Relaxed surfaces of ErPtIr2 (P4/mmm)

Miller indices refer to the conventional cell with roughly a = 4.0 Å, c = 4.0 Å. A slab's termination, or an adsorbate's site, needn't be the most stable one. Unless it was free, the lattice is the bulk crystal's, which may come from another functional.

A (111) slab (7 Er, 14 Ir and 7 Pt atoms), relaxed in PBEsol:
28
Lattice="5.6499 0 0 2.8228 4.8942 0 0 0 29.1212" pbc="T T F"
Er 2.73 1.577 7.434
Pt 7.022 4.056 7.717
Ir 5.529 1.646 7.752
Ir 4.188 3.967 7.752
Pt 1.43 0.826 9.935
Ir 4.216 0.871 9.918
Ir 2.861 3.217 9.918
Er 5.69 3.287 10.009
Er 0 0 12.246
Ir 2.832 0.017 12.254
Ir 1.43 2.444 12.254
Pt 4.247 2.453 12.257
Er 2.818 1.628 14.561
Ir 5.643 1.628 14.561
Ir 4.23 4.075 14.561
Pt 7.055 4.075 14.561
Pt 1.39 0.803 16.864
Ir 4.207 0.812 16.867
Ir 2.805 3.239 16.867
Er 5.637 3.256 16.875
Er 8.42 4.864 19.112
Ir 2.776 0.039 19.204
Ir 1.42 2.385 19.204
Pt 4.206 2.43 19.186
Ir 5.758 1.611 21.369
Pt 7.087 4.094 21.404
Ir 4.272 4.183 21.369
Er 2.907 1.679 21.687

A (221) slab (8 Er, 16 Ir and 8 Pt atoms), relaxed in PBEsol:
32
Lattice="5.6521 0 0 2.8261 8.4724 0 0 0 25.9368" pbc="T T F"
Pt 2.739 6.534 7.726
Er 5.565 7.499 8.298
Ir 5.565 0.386 8.452
Ir 4.276 5.028 9.047
Ir 6.854 5.028 9.046
Er 2.739 2.764 9.431
Pt 5.565 2.735 9.645
Ir 1.416 0.518 10.424
Ir 4.061 0.518 10.424
Er 2.739 6.615 10.815
Pt 5.565 6.596 10.982
Ir 4.106 4.214 11.595
Ir 7.024 4.214 11.595
Pt 2.739 1.918 12.368
Er 5.565 1.94 12.368
Ir 4.152 7.998 12.968
Ir 6.978 7.998 12.968
Pt 2.739 5.606 13.569
Er 5.565 5.584 13.569
Ir 1.372 3.31 14.342
Ir 4.106 3.31 14.342
Pt 5.565 0.928 14.955
Er 2.739 0.909 15.122
Ir 4.061 7.006 15.513
Ir 7.068 7.006 15.513
Pt 5.565 4.789 16.292
Er 2.739 4.76 16.505
Ir 1.202 2.496 16.89
Ir 4.276 2.496 16.89
Ir 5.565 7.138 17.485
Er 5.565 0.024 17.639
Pt 2.739 0.99 18.211

A (212) slab (16 Er, 32 Ir and 16 Pt atoms), relaxed in PBEsol:
64
Lattice="5.6499 0 0 -0.0043 16.9556 0 0 0 25.9341" pbc="T T F"
Pt 3.634 10.059 7.809
Er 0.058 7.884 8.062
Er 2.857 16.065 8.237
Ir 2.909 7.739 8.305
Pt 1.533 5.553 8.598
Ir 4.184 5.58 8.639
Ir 0.088 15.938 8.56
Ir 0.076 1.576 8.787
Ir 1.486 13.795 9.104
Pt 4.289 13.771 9.057
Er 0.046 11.349 9.42
Er 2.808 2.902 9.519
Ir 5.632 3.791 9.546
Ir 2.844 11.549 9.651
Pt 1.424 9.007 10.238
Ir 4.226 9.008 10.231
Ir 1.506 0.362 10.406
Pt 4.174 0.359 10.4
Ir 5.616 6.61 10.815
Er 2.791 6.539 10.894
Ir 2.784 15.071 11.016
Er 5.611 15.034 11.187
Ir 4.237 12.668 11.64
Ir 1.418 4.223 11.66
Pt 4.204 4.251 11.699
Pt 1.378 12.701 11.693
Ir 5.635 10.382 12.123
Ir 2.814 1.88 12.24
Er 5.644 1.879 12.265
Er 2.797 10.357 12.287
Ir 1.415 7.959 12.842
Pt 4.238 7.995 12.821
Pt 1.416 16.5 13.113
Ir 4.239 16.536 13.092
Er 2.857 14.138 13.647
Er 0.014 5.66 13.669
Ir 2.845 5.659 13.694
Ir 0.02 14.112 13.811
Pt 1.455 3.289 14.236
Pt 4.277 11.794 14.241
Ir 4.241 3.316 14.274
Ir 1.417 11.827 14.294
Er 0.043 9.461 14.747
Ir 2.87 9.424 14.918
Er 2.867 1 15.04
Ir 0.042 0.929 15.119
Pt 1.484 7.18 15.534
Ir 4.153 7.177 15.528
Ir 1.428 15.487 15.704
Pt 4.23 15.488 15.696
Ir 2.81 12.945 16.283
Ir 0.027 3.749 16.388
Er 2.85 4.637 16.415
Er 5.609 13.146 16.514
Ir 4.168 10.7 16.83
Pt 1.365 10.724 16.878
Ir 5.583 5.963 17.147
Ir 1.475 1.959 17.295
Pt 4.125 1.987 17.336
Ir 5.567 8.557 17.374
Ir 2.745 16.756 17.629
Er 2.797 8.43 17.697
Er 5.596 16.611 17.873
Pt 2.02 14.436 18.125

A (311) slab (18 Er, 36 Ir and 18 Pt atoms), relaxed in PBEsol:
72
Lattice="9.7885 0 0 -3.2687 10.8168 0 0 0 24.9196" pbc="T T F"
Ir -0.042 2.949 7.194
Pt 7.583 6.965 7.426
Pt 8.694 0.752 7.54
Pt 7.678 4.276 7.475
Ir 6.84 9.369 7.649
Er 3.268 4.176 7.684
Er 1.617 9.151 7.684
Ir 5.555 5.619 8.243
Pt 4.328 9.269 8.214
Er 1.722 0.593 8.656
Ir 6.292 0.664 8.716
Er -0.063 5.859 8.726
Ir 3.601 6.965 8.737
Ir 5.664 3.153 8.875
Ir -0.838 8.642 8.901
Ir 1.108 3.302 9.164
Er 8.223 2.43 9.863
Pt 0.817 10.547 9.938
Ir 3.396 2.463 9.956
Er 6.345 7.782 9.958
Ir 5.837 10.547 10.007
Ir 7.318 5.107 10.094
Ir 1.489 7.836 10.07
Pt 2.345 5.268 10.192
Er 3.293 9.818 11.051
Pt 0.848 1.656 11.22
Ir 5.766 1.734 11.167
Er 4.859 4.488 11.198
Ir -1.659 9.775 11.197
Ir -0.083 4.415 11.257
Pt -0.931 7.096 11.271
Ir 3.925 7.136 11.348
Er 3.352 0.949 12.308
Ir 8.177 0.946 12.353
Ir 2.428 3.668 12.427
Pt 7.322 3.668 12.427
Ir 0.794 9.076 12.427
Pt 5.688 9.076 12.427
Er 1.504 6.387 12.547
Ir 6.468 6.389 12.502
Ir 0.931 0.2 13.507
Pt 5.787 0.239 13.584
Ir 4.939 2.92 13.598
Pt 4.008 5.68 13.635
Er -0.002 2.848 13.657
Ir -0.91 5.601 13.688
Ir 3.246 8.377 13.658
Er -1.706 8.335 13.804
Pt 2.512 2.067 14.663
Ir 7.327 2.228 14.761
Ir 5.539 7.605 14.848
Ir 0.099 10.316 14.785
Ir 1.46 4.872 14.899
Pt 0.771 7.605 14.917
Er 5.031 10.37 14.896
Er 6.421 4.906 14.992
Ir 3.749 4.034 15.691
Ir -0.807 4.182 15.98
Ir 2.425 9.51 15.954
Ir 1.256 0.37 16.117
Er 4.919 1.476 16.129
Ir -1.436 6.671 16.138
Er 3.135 6.742 16.199
Ir 9.09 1.716 16.612
Pt 7.048 8.884 16.641
Er 1.588 3.159 17.17
Ir 4.536 8.783 17.206
Er -0.029 9.001 17.171
Pt 5.951 6.584 17.315
Pt 7.062 0.371 17.429
Pt 6.967 3.059 17.38
Ir 4.898 4.386 17.661

A (201) slab (14 Er, 28 Ir and 14 Pt atoms), relaxed in PBEsol:
56
Lattice="7.9933 0 0 0 8.9313 0 0 0 27.7895" pbc="T T F"
Ir 7.926 0.396 7.772
Pt 1.52 2.332 8.373
Pt 6.339 2.332 8.372
Er 7.926 6.772 8.369
Er 3.929 7.222 8.496
Ir 2.755 4.431 8.994
Ir 5.104 4.431 8.994
Ir 1.805 8.83 9.416
Ir 6.054 8.83 9.416
Ir 7.926 4.349 9.493
Er 3.929 1.84 10.007
Pt 1.86 6.329 10.38
Pt 5.999 6.329 10.38
Er 7.926 1.739 10.494
Ir 3.929 8.099 11.065
Ir 7.926 8.008 11.226
Ir 1.887 3.571 11.289
Ir 5.972 3.571 11.289
Er 3.929 5.364 11.998
Pt 1.996 0.892 12.107
Pt 5.862 0.892 12.107
Er 7.926 5.394 12.204
Ir 3.929 2.667 12.88
Ir 1.937 7.167 13.016
Ir 5.922 7.167 13.016
Ir 7.926 2.696 13.09
Er 7.926 0.008 13.886
Pt 1.931 4.46 13.895
Pt 5.928 4.46 13.895
Er 3.929 8.912 13.903
Ir 3.929 6.224 14.7
Ir 1.925 1.753 14.774
Ir 5.933 1.753 14.774
Ir 7.926 6.254 14.91
Er 3.929 3.527 15.585
Pt 1.865 8.028 15.683
Pt 5.993 8.028 15.683
Er 7.926 3.556 15.792
Ir 1.975 5.349 16.5
Ir 5.883 5.349 16.5
Ir 3.929 0.912 16.563
Ir 7.926 0.821 16.725
Er 3.929 7.181 17.296
Pt 2.002 2.591 17.41
Pt 5.857 2.591 17.41
Er 7.926 7.08 17.782
Ir 3.929 4.572 18.297
Ir 2.057 0.09 18.374
Ir 5.801 0.09 18.374
Ir 1.108 4.489 18.795
Ir 6.751 4.489 18.795
Er 7.926 1.699 19.293
Er 3.929 2.149 19.421
Pt 2.342 6.589 19.417
Pt 5.516 6.589 19.417
Ir 3.929 8.524 20.017

A (210) slab (14 Er, 28 Ir and 14 Pt atoms), relaxed in PBEsol:
56
Lattice="7.9871 0 0 0 8.9368 0 0 0 27.7915" pbc="T T F"
Pt 7.94 8.305 7.733
Er 3.945 1.596 8.497
Er 7.93 1.969 8.483
Ir 6.251 6.568 8.509
Ir 1.61 6.53 8.562
Pt 5.085 4.396 8.907
Ir 2.691 4.385 9.004
Pt 7.905 4.545 9.461
Ir 1.881 8.917 9.476
Ir 5.99 8.927 9.47
Er 3.947 7.038 10.083
Ir 1.896 2.5 10.341
Ir 5.975 2.532 10.333
Er 7.901 7.185 10.551
Pt 3.933 0.822 11.158
Pt 7.911 0.902 11.271
Ir 1.893 5.401 11.261
Ir 5.968 5.368 11.259
Er 3.931 3.597 11.949
Er 7.919 3.57 12.144
Ir 1.987 8.028 12.139
Ir 5.856 8.026 12.149
Ir 1.93 1.795 12.999
Ir 5.916 1.793 13
Pt 3.928 6.249 12.967
Pt 7.916 6.229 13.131
Er 3.922 0.015 13.899
Ir 1.933 4.47 13.889
Ir 5.926 4.467 13.902
Er 7.915 8.922 13.892
Pt 3.923 2.708 14.66
Pt 7.922 2.688 14.824
Ir 1.922 7.144 14.792
Ir 5.924 7.142 14.792
Ir 1.862 0.911 15.642
Er 3.926 5.367 15.648
Ir 5.98 0.909 15.652
Er 7.924 5.34 15.842
Ir 5.886 3.536 16.531
Ir 1.974 3.569 16.532
Pt 3.917 8.035 16.52
Pt 7.926 8.115 16.633
Er 3.907 1.751 17.241
Ir 1.982 6.405 17.458
Ir 5.89 6.437 17.45
Er 7.941 1.899 17.708
Ir 1.997 0.01 18.321
Ir 5.875 0.02 18.315
Pt 3.911 4.391 18.33
Ir 6.685 4.551 18.787
Pt 1.091 4.541 18.885
Ir 5.604 2.406 19.229
Ir 2.258 2.369 19.282
Er 3.937 6.968 19.308
Er 7.939 7.341 19.294
Pt 3.947 0.632 20.059

A (112) slab (14 Er, 28 Ir and 14 Pt atoms), relaxed in PBEsol with the first 20 atoms held:
56
Lattice="6.9206 0 0 0 11.3042 0 0 0 26.6955" pbc="T T F"
Ir 2.303 1.413 11.717
Ir 2.303 4.239 11.717
Ir 2.303 7.065 11.717
Ir 2.303 9.891 11.717
Er 4.609 0 12.532
Pt 4.609 2.826 12.532
Er 4.609 5.652 12.532
Pt 4.609 8.478 12.532
Ir 6.915 1.413 13.348
Ir 6.915 4.239 13.348
Ir 6.915 7.065 13.348
Ir 6.915 9.891 13.348
Pt 2.301 0 14.163
Er 2.301 2.826 14.163
Pt 2.301 5.652 14.163
Er 2.301 8.478 14.163
Ir 4.607 1.413 14.979
Ir 4.607 4.239 14.979
Ir 4.607 7.065 14.979
Ir 4.607 9.891 14.979
Er 4.703 2.821 7.753
Ir 0.562 8.315 7.975
Pt 6.305 10.432 8.382
Ir 0.103 4.06 8.519
Ir 6.236 6.366 8.491
Ir 0.061 1.527 8.555
Er 2.307 5.682 9.146
Er 2.298 11.274 9.173
Pt 2.339 2.824 9.296
Pt 2.541 8.479 9.408
Ir 4.614 1.357 10.044
Ir 4.62 4.302 10.018
Ir 4.577 7.071 10.147
Ir 4.571 9.916 10.134
Er 0.017 8.486 10.772
Pt 0.006 0.026 10.954
Er 6.898 2.824 10.967
Pt 0.021 5.628 10.967
Pt 6.894 2.799 15.733
Pt 6.896 8.502 15.738
Er 0.013 11.298 15.727
Er 6.894 5.659 15.922
Ir 2.332 4.241 16.551
Ir 2.343 7.086 16.558
Ir 2.29 1.47 16.671
Ir 2.296 9.828 16.656
Pt 4.372 5.651 17.285
Pt 4.572 11.303 17.401
Er 4.602 2.854 17.543
Er 4.609 8.447 17.532
Ir 6.837 10.011 18.141
Ir 6.81 1.241 18.17
Ir 0.674 3.55 18.209
Pt 0.616 7.616 18.311
Ir 6.351 5.504 18.719
Er 2.203 11.294 18.94
